Relaxed point defects in Sm3TaO7 (C2221)

Each is one defect in a periodic cell, named by the atoms that it adds and removes. Nearby atoms may have rearranged, and its site needn't be the most stable one. Unless it was free, the lattice is the bulk crystal's, which may come from another functional.

Sm in place of one O atom (O41Sm19Ta6, charge +1, atomic moments summing to 1.4 μB), loosely relaxed in r2SCAN:
66
Lattice="3.8326 -5.3551 -7.5702 3.8326 5.3551 -7.5702 7.6652 0 7.5702" pbc="T T T"
Sm 7.933 0.003 -11.365
Sm 5.69 -2.501 -9.583
O 7.734 -1.433 -9.565
Sm 5.933 2.918 -9.573
O 11.353 -0.562 -9.501
O 7.655 1.455 -9.504
O 6.157 -4.036 -7.852
O 9.963 1.332 -7.759
O 5.325 1.408 -7.786
O 5.647 -1.311 -7.572
Sm 7.752 -0.032 -7.609
Ta 11.416 0.011 -7.604
O 9.925 -1.312 -7.377
O 6.17 4.09 -7.421
Ta 4.154 -0.049 -7.324
O 3.881 3.935 -5.754
O 3.9 -4.024 -5.715
Sm 9.393 -2.797 -5.666
Sm 5.81 -2.687 -5.712
O 7.679 -1.432 -5.679
O 11.444 0.51 -5.654
O 7.719 1.389 -5.709
Sm 5.712 2.5 -5.737
Sm 9.717 2.447 -5.637
O 2.728 -1.541 -4.139
O 6.134 4.098 -4.066
O 12.983 -1.211 -3.957
Ta 4.191 -0.016 -4.041
O 9.063 4.06 -3.981
O 5.648 -1.309 -3.874
O 9.961 -1.345 -3.938
Ta 7.584 -5.306 -3.839
Sm 7.729 -0.014 -3.793
O 2.558 1.245 -3.845
O 5.514 1.357 -3.663
O 6.11 -4.019 -3.606
Ta 11.421 -0.016 -3.648
O 9.021 -3.98 -3.461
O 9.918 1.278 -3.544
O 12.728 1.423 -3.485
Sm 5.937 2.924 -1.96
O 11.487 -3.855 -1.92
Sm 5.616 -2.504 -1.875
O 3.91 -0.63 -1.941
O 11.476 3.973 -1.901
O 7.659 -1.365 -1.77
O 11.474 -0.667 -1.818
O 7.675 1.472 -1.822
Sm 9.724 -2.381 -1.726
Sm 9.584 2.633 -1.705
O 5.257 1.371 -0.302
O 9.03 -4.045 -0.243
Ta 3.786 0.023 -0.112
Sm 7.148 0.091 -0.12
Sm 0.303 0.025 -0.045
O 10.08 1.192 0.085
O 8.992 3.978 0.137
O 5.275 -1.279 0.276
O 10.33 -1.525 0.416
Sm 9.462 -3.225 1.921
O 3.855 0.689 1.854
Sm 9.678 2.848 1.904
O 7.737 -1.573 1.963
Sm 9.416 -0.125 1.961
O 7.578 1.34 1.969
Sm 7.063 0.069 3.996

Sm in place of one O atom (O41Sm19Ta6, charge +3), loosely relaxed in r2SCAN:
66
Lattice="3.8326 -5.3551 -7.5702 3.8326 5.3551 -7.5702 7.6652 0 7.5702" pbc="T T T"
Ta 11.434 0.022 -11.365
Sm 7.908 -0.03 -11.343
Sm 5.705 -2.553 -9.58
Sm 5.903 2.905 -9.562
O 7.727 -1.437 -9.5
O 11.44 -0.659 -9.49
O 7.635 1.451 -9.522
O 6.132 -4.061 -7.836
O 9.955 1.281 -7.777
O 5.463 1.316 -7.715
Ta 4.131 -0.041 -7.642
Sm 7.671 0.005 -7.592
Ta 11.442 0.03 -7.632
O 5.573 -1.327 -7.53
O 6.111 4.069 -7.392
O 10.088 -1.385 -7.336
O 3.877 -4.036 -5.695
Sm 5.824 -2.772 -5.711
Sm 9.396 -2.803 -5.667
O 7.668 -1.447 -5.7
O 11.475 0.51 -5.672
O 7.72 1.415 -5.676
Sm 5.694 2.529 -5.7
Sm 9.724 2.464 -5.655
O 3.863 3.891 -5.696
O 2.688 -1.477 -4.118
O 9.95 -1.328 -3.978
O 6.157 4.065 -4.026
O 9.104 4.053 -3.992
O 5.568 -1.311 -3.917
O 12.98 -1.193 -3.91
O 2.627 1.305 -3.869
Sm 7.759 -0.022 -3.801
Ta 4.152 -0.034 -3.718
Ta 11.403 0.021 -3.745
O 5.469 1.326 -3.658
O 6.138 -4.049 -3.575
O 9.041 -4.006 -3.48
O 9.917 1.293 -3.548
O 12.708 1.437 -3.495
O 11.483 -3.869 -1.936
Sm 5.616 -2.556 -1.874
O 3.837 -0.7 -1.886
O 11.421 -0.687 -1.874
Sm 5.923 2.905 -1.902
O 11.483 3.963 -1.945
Sm 9.699 -2.409 -1.771
O 7.635 -1.379 -1.803
O 7.682 1.459 -1.787
Sm 9.494 2.779 -1.811
O 5.2 1.324 -0.311
O 8.973 -3.941 -0.239
Sm 7.112 0.033 -0.111
Sm 0.186 -0.028 -0.037
Ta 3.735 0.008 0.008
O 10.29 1.299 0.101
O 9.218 4.168 0.091
O 5.226 -1.317 0.283
O 10.372 -1.472 0.385
Sm 9.468 -3.171 1.919
O 7.772 -1.497 1.887
Sm 9.529 -0.06 1.919
O 3.812 0.677 1.882
O 7.642 1.362 1.916
Sm 9.566 2.958 1.876
Sm 7.124 0.071 3.949

Sm in place of one O atom (O41Sm19Ta6, charge +5), loosely relaxed in r2SCAN:
66
Lattice="3.8326 -5.3551 -7.5702 3.8326 5.3551 -7.5702 7.6652 0 7.5702" pbc="T T T"
Sm 7.374 -0.058 -11.166
Sm 6.107 -2.971 -9.49
O 11.583 -0.558 -9.451
Sm 5.967 2.831 -9.55
O 7.65 -1.313 -9.433
O 7.735 1.475 -9.407
O 5.246 1.437 -7.871
O 10.126 1.377 -7.735
Ta 3.854 0.206 -7.61
Ta 11.564 -0.011 -7.537
Sm 7.947 0.06 -7.55
O 10.058 -1.288 -7.406
O 6.055 4.003 -7.446
O 5.667 -4.163 -7.331
Sm 3.772 -2.929 -7.28
O 5.189 -1.283 -7.222
Sm 9.513 -2.898 -5.83
O 3.841 0.763 -5.683
O 7.614 1.463 -5.696
Sm 5.587 2.514 -5.658
O 7.814 -1.381 -5.608
O 11.494 0.568 -5.635
Sm 9.607 2.516 -5.628
O 3.782 4.017 -5.596
Sm 6.194 -2.719 -5.402
O 3.252 -1.906 -4.522
O 10.287 -1.526 -4.165
O 9.134 4.035 -3.989
O 6.236 4.058 -4.023
Ta 3.938 -0.151 -3.889
O 5.638 -1.168 -3.837
Ta 7.649 5.345 -3.786
O 9.245 -4.061 -3.668
O 13.083 -1.423 -3.744
Ta 11.478 -0.101 -3.727
Sm 7.527 0.165 -3.706
O 2.203 0.87 -3.625
O 9.974 1.207 -3.564
O 13.016 1.237 -3.57
O 5.229 1.348 -3.573
O 6.389 -3.918 -3.453
Sm 9.585 -2.45 -2.175
O 11.516 3.872 -2.071
O 3.696 -0.691 -1.967
Sm 5.86 2.931 -1.951
O 7.709 -1.33 -1.867
Sm 9.395 2.821 -1.945
O 11.535 -3.692 -1.759
Sm 5.66 -2.414 -1.801
O 11.28 -0.55 -1.843
O 7.565 1.498 -1.755
O 4.363 1.624 -0.638
O 9.976 1.378 -0.175
Sm 11.48 4.843 -0.106
O 9.332 -4.043 -0.025
Ta 3.688 -0.041 0.034
Sm 8.015 -0.018 0.015
O 9.175 3.998 0.218
O 9.97 -1.268 0.288
O 5.212 -1.153 0.273
O 7.659 1.402 1.818
O 3.89 0.693 1.875
O 7.608 -1.387 2.011
Sm 9.652 2.484 2.003
Sm 9.081 -2.863 2.054
Sm 7.403 0.119 3.778

Sm in place of one O atom (O41Sm19Ta6, charge -1, atomic moments summing to 1.6 μB), loosely relaxed in r2SCAN:
66
Lattice="3.8326 -5.3551 -7.5702 3.8326 5.3551 -7.5702 7.6652 0 7.5702" pbc="T T T"
Sm 7.986 0.015 -11.372
Sm 5.668 -2.499 -9.6
O 7.727 -1.413 -9.565
Sm 5.925 2.916 -9.572
O 11.431 -0.659 -9.485
O 7.666 1.467 -9.545
O 6.155 -4.033 -7.827
O 5.482 1.344 -7.751
O 9.968 1.29 -7.79
O 5.619 -1.306 -7.616
Sm 7.61 0.012 -7.629
Ta 11.426 -0.016 -7.59
O 10.008 -1.378 -7.354
O 6.136 4.086 -7.424
Ta 4.104 0.003 -7.286
O 3.88 -4.022 -5.702
Sm 9.361 -2.82 -5.666
Sm 5.663 -2.509 -5.705
O 7.648 -1.426 -5.704
O 11.423 0.539 -5.662
O 7.731 1.394 -5.696
Sm 9.731 2.435 -5.651
Sm 5.7 2.49 -5.721
O 3.916 3.968 -5.722
O 2.714 -1.591 -4.112
Ta 4.13 0.011 -4.083
O 9.942 -1.346 -3.957
O 12.963 -1.211 -4.002
O 9.122 4.05 -3.981
O 6.155 4.088 -4.027
Ta 7.625 -5.318 -3.832
O 5.654 -1.284 -3.809
Sm 7.694 -0.006 -3.783
O 2.465 1.266 -3.709
O 5.508 1.358 -3.67
O 6.161 -4.028 -3.593
Ta 11.405 -0.023 -3.645
O 9.045 -3.993 -3.463
O 9.898 1.278 -3.538
O 12.688 1.438 -3.481
O 11.475 -3.865 -1.902
Sm 5.618 -2.486 -1.872
O 3.884 -0.659 -1.918
Sm 5.914 2.901 -1.942
O 11.484 3.975 -1.899
O 7.672 -1.369 -1.762
O 11.467 -0.678 -1.847
O 7.652 1.465 -1.816
Sm 9.724 -2.376 -1.727
Sm 9.509 2.722 -1.746
O 9.008 -4.026 -0.252
O 5.236 1.358 -0.288
Ta 3.766 0.015 -0.118
Sm 7.176 0.065 -0.072
O 10.085 1.249 -0.055
Sm 0.287 0.031 -0.034
O 9.095 4.045 0.183
O 5.276 -1.307 0.261
O 10.345 -1.575 0.376
Sm 9.441 -3.208 1.917
O 7.735 -1.57 1.903
Sm 9.503 -0.095 1.939
O 3.915 0.569 1.868
O 7.569 1.371 1.949
Sm 9.767 2.791 1.9
Sm 7.152 0.074 3.957

Sm in place of one O atom (O41Sm19Ta6, charge -3, atomic moments summing to 1.3 μB), loosely relaxed in r2SCAN:
66
Lattice="3.8326 -5.3551 -7.5702 3.8326 5.3551 -7.5702 7.6652 0 7.5702" pbc="T T T"
Sm 7.386 0 -11.333
Sm 6.081 -2.904 -9.756
O 7.691 1.516 -9.495
Sm 5.81 2.79 -9.48
O 7.702 -1.31 -9.387
O 11.545 -0.661 -9.432
O 5.495 1.229 -7.762
O 10.007 1.359 -7.802
O 6.058 -3.823 -7.556
Sm 7.793 0.111 -7.599
Ta 11.545 0.045 -7.48
Sm 4.062 -2.474 -7.447
O 6.007 4.123 -7.389
O 10.055 -1.276 -7.342
O 3.859 0.769 -5.754
Sm 9.465 -2.875 -5.736
O 7.692 -1.427 -5.739
O 11.505 0.661 -5.668
Sm 5.573 2.472 -5.677
Sm 9.673 2.565 -5.733
O 3.845 -3.947 -5.59
O 7.651 1.438 -5.624
O 3.81 3.866 -5.632
Sm 6.091 -2.912 -5.333
O 2.658 -1.583 -4.15
O 6.309 3.987 -4.053
O 10.051 -1.316 -4.015
O 5.509 -1.052 -3.96
Ta 3.812 -0.055 -3.979
O 9.194 4.037 -3.998
O 13.118 -1.337 -3.9
Sm 8.017 -0.039 -3.802
O 2.01 0.943 -3.81
O 9.98 1.355 -3.755
Ta 7.701 5.306 -3.736
O 9.257 -4.078 -3.596
O 13.07 1.268 -3.603
O 6.374 -3.998 -3.351
O 4.592 1.673 -3.358
Ta 11.474 0.022 -3.33
Sm 9.695 -2.44 -2.021
O 3.706 -0.647 -1.962
O 7.599 1.442 -2.042
O 7.646 -1.436 -1.924
Sm 9.565 2.66 -1.942
Sm 5.91 2.92 -1.874
O 11.465 3.97 -1.936
O 11.603 -3.919 -1.809
Sm 5.556 -2.331 -1.841
O 11.867 -1.212 -1.741
Ta 11.382 0.336 -0.477
O 9.206 -3.993 -0.205
O 5.228 1.41 -0.236
Ta 3.722 0.112 -0.073
Sm 7.857 -0.011 -0.032
O 9.704 1.418 -0.044
Sm 11.44 5.175 0.038
O 9.843 -1.206 0.115
O 5.225 -1.268 0.185
O 9.195 4.106 0.259
O 7.653 -1.421 1.938
O 3.844 0.683 1.949
O 7.588 1.417 1.858
Sm 9.64 2.489 1.942
Sm 9.27 -2.945 1.957
Sm 7.454 0.069 3.806

Sm in place of one O atom (O41Sm19Ta6, charge +2, atomic moments summing to 0.8 μB), loosely relaxed in r2SCAN:
66
Lattice="3.8326 -5.3551 -7.5702 3.8326 5.3551 -7.5702 7.6652 0 7.5702" pbc="T T T"
Sm 7.903 -0.052 -11.362
Ta 11.42 0.014 -11.379
Sm 5.703 -2.53 -9.574
Sm 5.913 2.911 -9.56
O 7.746 -1.436 -9.496
O 11.419 -0.645 -9.49
O 7.633 1.446 -9.547
O 6.134 -4.072 -7.851
O 5.455 1.331 -7.754
O 9.929 1.256 -7.767
O 5.588 -1.358 -7.554
Sm 7.614 0.018 -7.605
Ta 11.442 0.031 -7.623
Ta 4.105 -0.039 -7.52
O 6.113 4.062 -7.393
O 10.148 -1.425 -7.315
O 3.869 -4.035 -5.701
Sm 5.813 -2.751 -5.723
Sm 9.386 -2.815 -5.663
O 7.672 -1.438 -5.704
O 11.491 0.491 -5.662
O 7.706 1.417 -5.678
Sm 5.667 2.492 -5.707
O 3.857 3.882 -5.712
Sm 9.719 2.441 -5.648
O 2.707 -1.472 -4.123
O 9.986 -1.344 -3.975
O 9.093 4.04 -3.983
O 6.149 4.052 -4.036
O 5.594 -1.34 -3.895
O 13.056 -1.125 -3.897
O 2.667 1.334 -3.905
Ta 4.165 -0.033 -3.798
Sm 7.737 -0.021 -3.796
Ta 11.418 0.02 -3.694
O 6.131 -4.06 -3.58
O 5.506 1.316 -3.625
O 9.032 -4.013 -3.481
O 9.897 1.275 -3.547
O 12.653 1.5 -3.493
O 11.487 -3.87 -1.95
Sm 5.617 -2.561 -1.876
O 3.87 -0.69 -1.897
O 11.456 -0.675 -1.85
Sm 5.935 2.902 -1.896
O 11.492 3.968 -1.949
Sm 9.718 -2.399 -1.773
O 7.639 -1.379 -1.799
O 7.693 1.455 -1.763
Sm 9.52 2.75 -1.788
O 5.206 1.325 -0.296
O 8.936 -3.909 -0.247
Sm 7.102 0.021 -0.1
Sm 0.187 -0.036 -0.037
Ta 3.734 -0.003 -0.025
O 10.27 1.345 0.121
O 9.257 4.209 0.063
O 5.226 -1.333 0.283
O 10.356 -1.502 0.382
Sm 9.457 -3.152 1.917
O 7.738 -1.49 1.893
Sm 9.512 -0.043 1.911
O 3.812 0.663 1.874
O 7.626 1.378 1.924
Sm 9.527 2.986 1.873
Sm 7.11 0.054 3.936

Sm in place of one O atom (O41Sm19Ta6, charge +4, atomic moments summing to 0.5 μB), loosely relaxed in r2SCAN:
66
Lattice="3.8326 -5.3551 -7.5702 3.8326 5.3551 -7.5702 7.6652 0 7.5702" pbc="T T T"
Ta 11.425 0.012 -11.351
Sm 7.89 -0.043 -11.343
Sm 5.721 -2.561 -9.577
O 7.728 -1.439 -9.484
O 11.439 -0.675 -9.494
O 7.631 1.449 -9.526
Sm 5.897 2.884 -9.542
O 6.141 -4.07 -7.841
O 9.943 1.265 -7.778
Ta 4.103 -0.067 -7.722
Ta 11.446 0.034 -7.652
O 5.447 1.301 -7.72
Sm 7.659 0.013 -7.588
O 5.547 -1.331 -7.505
O 6.12 4.059 -7.382
O 10.14 -1.404 -7.322
O 3.875 -4.043 -5.697
Sm 5.842 -2.808 -5.712
Sm 9.399 -2.796 -5.664
O 7.668 -1.444 -5.699
O 11.497 0.506 -5.689
O 7.71 1.423 -5.676
Sm 5.676 2.524 -5.691
Sm 9.716 2.47 -5.663
O 3.85 3.876 -5.698
O 2.722 -1.458 -4.129
O 5.524 -1.316 -3.954
O 9.972 -1.329 -3.98
O 6.156 4.057 -4.033
O 9.104 4.055 -3.993
O 13.002 -1.17 -3.895
O 2.657 1.305 -3.911
Sm 7.749 -0.013 -3.804
Ta 11.406 0.038 -3.793
O 6.134 -4.058 -3.571
Ta 4.121 -0.063 -3.62
O 5.455 1.304 -3.641
O 9.915 1.291 -3.561
O 9.032 -4.007 -3.467
O 12.693 1.461 -3.505
O 11.493 3.965 -1.957
O 11.486 -3.857 -1.938
Sm 5.628 -2.578 -1.876
O 3.863 -0.703 -1.854
O 11.434 -0.674 -1.899
Sm 5.92 2.895 -1.896
Sm 9.689 -2.417 -1.792
O 7.628 -1.375 -1.817
O 7.694 1.464 -1.78
Sm 9.49 2.799 -1.84
O 5.19 1.32 -0.305
O 8.95 -3.904 -0.242
Sm 7.1 0.034 -0.124
Sm 0.181 -0.038 -0.041
Ta 3.735 0.009 0.069
O 9.259 4.21 0.058
O 10.318 1.291 0.163
O 5.223 -1.32 0.291
O 10.42 -1.456 0.413
Sm 9.479 -3.176 1.913
O 7.783 -1.479 1.879
Sm 9.507 -0.048 1.925
O 3.808 0.699 1.899
O 7.649 1.358 1.918
Sm 9.524 3.005 1.86
Sm 7.114 0.08 3.955

Sm in place of one O atom (O41Sm19Ta6, charge -2, atomic moments summing to 0.8 μB), loosely relaxed in r2SCAN:
66
Lattice="3.8326 -5.3551 -7.5702 3.8326 5.3551 -7.5702 7.6652 0 7.5702" pbc="T T T"
Sm 7.955 -0.006 -11.374
Sm 5.67 -2.499 -9.601
O 7.653 1.464 -9.559
Sm 5.925 2.937 -9.58
O 7.731 -1.416 -9.536
O 11.437 -0.667 -9.482
O 6.14 -4.035 -7.842
O 9.969 1.271 -7.801
O 5.497 1.354 -7.763
O 5.604 -1.324 -7.601
Sm 7.565 0.03 -7.628
Ta 11.442 -0.014 -7.591
O 6.095 4.1 -7.444
O 10.079 -1.411 -7.339
Ta 4.142 0.008 -7.147
O 3.886 -4.022 -5.702
Sm 9.359 -2.839 -5.665
Sm 5.715 -2.546 -5.712
O 7.671 -1.409 -5.707
O 11.443 0.534 -5.668
O 7.741 1.389 -5.697
Sm 5.729 2.482 -5.723
O 3.927 3.958 -5.72
Sm 9.74 2.412 -5.644
Ta 4.167 0.015 -4.239
O 2.695 -1.545 -4.131
O 10.002 -1.373 -3.975
O 13.044 -1.154 -3.987
O 9.089 4.026 -3.99
O 6.127 4.091 -4.003
Ta 7.604 -5.323 -3.829
O 5.635 -1.306 -3.831
Sm 7.649 0.007 -3.783
O 2.538 1.311 -3.776
O 5.552 1.351 -3.664
O 6.143 -4.033 -3.585
Ta 11.423 -0.029 -3.634
O 9.012 -3.984 -3.461
O 9.891 1.25 -3.526
O 12.667 1.476 -3.491
O 11.475 -3.861 -1.913
Sm 5.602 -2.486 -1.88
O 3.894 -0.692 -1.906
O 11.491 -0.7 -1.862
Sm 5.919 2.89 -1.939
O 11.478 3.972 -1.907
O 7.664 -1.375 -1.78
O 7.665 1.461 -1.782
Sm 9.735 -2.351 -1.725
Sm 9.536 2.687 -1.718
O 9.014 -4.001 -0.255
O 5.206 1.362 -0.282
Ta 3.749 0.003 -0.139
Sm 7.132 0.034 -0.07
Sm 0.253 0.016 -0.032
O 10.152 1.285 0.013
O 9.164 4.086 0.166
O 5.236 -1.34 0.287
O 10.309 -1.516 0.38
Sm 9.453 -3.177 1.915
O 7.7 -1.595 1.891
O 3.879 0.564 1.87
Sm 9.767 2.8 1.908
Sm 9.411 -0.081 1.952
O 7.546 1.404 1.954
Sm 7.104 0.063 3.97

Sm in place of one Ta atom (O42Sm19Ta5, charge -2), loosely relaxed in r2SCAN:
66
Lattice="3.8326 -5.3551 -7.5702 3.8326 5.3551 -7.5702 7.6652 0 7.5702" pbc="T T T"
Sm 7.446 -0.005 -11.337
O 11.503 -0.689 -9.458
Sm 5.853 2.856 -9.531
Sm 5.578 -2.466 -9.358
O 7.691 -1.441 -9.446
O 7.629 1.436 -9.417
O 5.123 1.336 -7.92
O 9.961 1.258 -7.779
O 5.933 -3.957 -7.694
Sm 7.943 -0.008 -7.579
Ta 11.518 -0.009 -7.58
O 9.965 -1.273 -7.365
O 5.925 3.946 -7.445
O 5.137 -1.325 -7.233
Sm 5.575 2.457 -5.774
Sm 9.475 -2.835 -5.696
O 7.662 -1.45 -5.725
O 3.81 0.68 -5.671
O 11.497 0.671 -5.684
O 7.678 1.424 -5.724
Sm 9.762 2.502 -5.659
O 3.809 -3.984 -5.644
Sm 5.86 -2.87 -5.634
O 3.812 3.869 -5.608
O 7.691 -4.44 -5.535
O 2.468 -1.357 -4.173
O 6.394 3.952 -4.167
O 10.087 -1.272 -4.069
O 5.422 -1.281 -4.023
O 13.018 -1.32 -3.958
O 9.188 4.076 -4.012
Ta 7.639 -5.329 -3.805
Ta 3.82 -0.051 -3.765
Sm 7.41 -0.003 -3.836
Ta 11.511 0.015 -3.78
O 5.355 1.286 -3.574
O 13.089 1.27 -3.633
O 6.135 -4.135 -3.467
O 9.187 -4.047 -3.499
O 10.273 1.443 -3.453
O 2.51 1.329 -3.399
O 7.661 -1.388 -1.983
O 3.842 -0.927 -2.025
O 7.729 1.466 -2.04
O 11.475 -3.858 -1.906
Sm 5.631 -2.523 -1.872
Sm 9.704 -2.424 -1.932
O 11.484 -0.664 -1.893
Sm 5.937 2.842 -1.931
O 11.473 3.986 -1.908
Sm 9.457 2.871 -1.825
O 9.015 -3.993 -0.318
O 9.923 1.327 -0.161
O 5.674 1.394 -0.183
Sm 0.24 -0.003 0.01
Sm 3.883 -0.006 0.002
Sm 7.596 -0.007 0.004
Ta 11.433 0.01 0.013
O 5.665 -1.399 0.173
O 9.925 -1.309 0.168
O 9.03 3.994 0.333
Sm 9.451 -2.874 1.814
O 7.7 -1.469 1.993
O 7.674 1.396 1.984
Sm 9.711 2.437 1.977
Sm 7.38 0.012 3.817

Ta in place of one O atom (O41Sm18Ta7, charge +1), loosely relaxed in r2SCAN:
66
Lattice="3.8326 -5.3551 -7.5702 3.8326 5.3551 -7.5702 7.6652 0 7.5702" pbc="T T T"
Ta 11.459 0 -11.385
Sm 7.626 0.008 -11.301
Sm 5.895 2.87 -9.571
O 11.443 -0.679 -9.482
Sm 5.625 -2.483 -9.434
O 7.704 -1.427 -9.435
O 7.647 1.444 -9.416
O 6.248 -4.039 -7.815
O 5.059 1.518 -7.845
O 9.912 1.3 -7.739
Ta 11.443 0.038 -7.619
Ta 3.925 0.006 -7.452
Sm 7.908 -0.038 -7.534
O 9.978 -1.329 -7.373
O 6.214 4.07 -7.378
O 5.36 -1.294 -7.309
O 3.898 -4.002 -5.719
Sm 5.923 -2.867 -5.66
Sm 9.48 -2.895 -5.703
O 11.513 0.571 -5.673
O 7.713 1.426 -5.679
Sm 5.63 2.507 -5.744
O 3.854 3.906 -5.687
O 7.741 -1.484 -5.627
Sm 9.768 2.507 -5.601
O 2.538 -1.503 -4.232
O 10.364 -1.473 -4.12
O 6.211 4.057 -4.068
O 5.417 -1.296 -4.028
Ta 3.915 0.012 -3.964
O 9.162 4.039 -3.937
O 13.182 -1.205 -3.813
Sm 7.406 0.035 -3.819
Ta 11.523 0.01 -3.686
O 2.232 1.16 -3.717
O 9.13 -4.014 -3.553
O 13.06 1.299 -3.603
O 5.356 1.364 -3.645
O 6.207 -4.032 -3.532
O 10.152 1.338 -3.466
O 7.626 -1.375 -1.969
Sm 5.903 2.893 -1.96
Sm 5.599 -2.508 -1.887
Sm 9.694 -2.398 -1.894
O 3.856 -0.691 -1.921
O 7.686 1.473 -1.924
O 11.515 3.964 -1.897
O 11.463 -3.853 -1.774
O 11.46 -0.676 -1.845
Sm 9.483 2.82 -1.781
O 8.858 -3.903 -0.368
O 5.355 1.3 -0.279
Ta 3.878 -0.017 -0.088
Sm 7.457 0.009 -0.112
Sm 0.336 -0.047 0.003
O 9.892 1.215 0.115
O 9.142 4.159 0.162
O 9.938 -1.379 0.277
O 5.362 -1.308 0.259
Sm 9.456 -3.137 1.803
Ta 9.613 -0.076 1.923
O 3.872 0.636 1.872
O 7.77 1.302 1.901
Sm 9.553 2.889 1.944
O 7.81 -1.439 2.008
Sm 7.311 0.086 3.951

Ta in place of one O atom (O41Sm18Ta7, charge +3, atomic moments summing to 1.5 μB), loosely relaxed in r2SCAN:
66
Lattice="3.8326 -5.3551 -7.5702 3.8326 5.3551 -7.5702 7.6652 0 7.5702" pbc="T T T"
Sm 7.878 -0.071 -11.325
Sm 5.656 -2.41 -9.453
O 11.446 -0.662 -9.493
O 7.61 1.438 -9.466
Sm 5.879 2.916 -9.532
O 7.755 -1.455 -9.407
O 6.248 -3.997 -7.84
O 9.967 1.299 -7.777
O 5.049 1.514 -7.794
Ta 11.476 0.038 -7.634
Sm 7.889 -0.046 -7.545
O 5.488 -1.262 -7.383
Ta 4.002 -0.013 -7.443
O 6.138 4.113 -7.395
O 10.044 -1.337 -7.346
O 3.91 -3.985 -5.664
Sm 5.951 -2.87 -5.693
Sm 9.494 -2.897 -5.704
O 11.548 0.522 -5.679
O 7.689 1.46 -5.728
Sm 5.62 2.572 -5.746
O 3.775 3.877 -5.692
O 7.795 -1.469 -5.575
Sm 9.736 2.47 -5.64
O 10.787 -1.718 -4.23
O 2.432 -1.365 -4.169
O 2.408 1.292 -4.07
O 5.405 -1.337 -4.04
O 9.163 3.995 -3.951
O 6.166 4.06 -4.04
Ta 4.006 -0.017 -3.919
Sm 7.495 0.088 -3.814
Ta 7.646 5.339 -3.806
O 13.311 -0.928 -3.724
Ta 11.474 0.016 -3.676
O 5.344 1.356 -3.662
O 6.219 -4.048 -3.559
O 9.814 1.03 -3.578
O 9.106 -4.026 -3.532
O 12.601 1.578 -3.514
O 7.65 -1.401 -1.965
O 3.831 -0.657 -1.964
O 11.528 -3.866 -1.864
Sm 5.588 -2.539 -1.916
Sm 5.934 2.896 -1.908
O 11.465 3.96 -1.879
Sm 9.711 -2.458 -1.848
O 11.38 -0.664 -1.801
O 7.674 1.455 -1.848
Sm 9.544 2.687 -1.736
O 9.008 -3.943 -0.283
O 5.316 1.299 -0.271
Ta 3.807 0.008 -0.073
Sm 7.271 -0.035 -0.146
Sm 0.169 -0.038 0.003
O 9.187 4.13 0.087
O 5.295 -1.337 0.228
O 9.969 1.242 0.276
O 10.079 -1.38 0.411
Sm 9.463 -3.156 1.91
O 7.847 -1.415 1.901
Ta 9.526 -0.051 1.897
O 3.861 0.598 1.863
O 7.787 1.222 1.878
Sm 9.332 3.069 2.048
Sm 7.237 0.032 3.97

Ta in place of one O atom (O41Sm18Ta7, charge +5), loosely relaxed in r2SCAN:
66
Lattice="3.8326 -5.3551 -7.5702 3.8326 5.3551 -7.5702 7.6652 0 7.5702" pbc="T T T"
Sm 7.735 -0.03 -11.299
Sm 5.875 2.879 -9.55
O 11.46 -0.686 -9.499
Sm 5.648 -2.46 -9.429
O 7.709 -1.444 -9.447
O 7.623 1.443 -9.432
O 6.196 -4.035 -7.825
O 9.96 1.284 -7.755
O 5.15 1.471 -7.705
Sm 7.876 -0.036 -7.551
Ta 11.47 0.022 -7.64
Ta 4.064 -0.035 -7.545
O 10.047 -1.363 -7.362
O 5.502 -1.266 -7.374
O 6.157 4.086 -7.412
O 3.898 -4.029 -5.699
Sm 5.905 -2.886 -5.686
Sm 9.443 -2.843 -5.688
O 7.739 -1.493 -5.654
O 11.541 0.455 -5.667
O 7.761 1.439 -5.687
Sm 9.75 2.504 -5.662
Sm 5.728 2.618 -5.711
O 3.838 3.872 -5.68
O 2.531 -1.399 -4.233
O 2.442 1.146 -4.135
O 10.171 -1.427 -4.026
O 5.483 -1.327 -4.012
O 6.152 4.087 -4.02
O 9.145 4.054 -3.992
Ta 7.594 -5.327 -3.795
O 13.083 -1.192 -3.782
Ta 4.101 -0.068 -3.795
Sm 7.719 0.002 -3.832
Ta 11.452 0.019 -3.722
O 5.352 1.339 -3.727
O 6.168 -4.036 -3.559
O 9.989 1.284 -3.555
O 9.062 -3.996 -3.5
O 12.882 1.368 -3.541
O 3.789 -0.668 -1.96
O 11.488 -3.847 -1.862
Sm 5.609 -2.565 -1.874
O 7.626 -1.366 -1.896
O 7.68 1.471 -1.888
Sm 5.899 2.905 -1.94
Sm 9.441 2.871 -1.902
O 11.486 3.952 -1.944
Sm 9.67 -2.416 -1.822
O 11.368 -0.63 -1.788
O 8.918 -3.901 -0.275
O 5.262 1.321 -0.317
Sm 7.209 0.054 -0.193
Sm 0.215 -0.068 -0.014
Ta 3.789 0.017 -0.024
O 9.239 4.18 0.06
O 5.287 -1.305 0.235
O 10.044 1.135 0.41
O 10.167 -1.378 0.481
Sm 9.49 -3.211 1.881
O 7.934 -1.373 1.914
Ta 9.521 -0.113 1.929
O 3.843 0.643 1.868
O 7.84 1.197 1.919
Sm 9.495 2.997 1.916
Sm 7.173 0.111 4.003
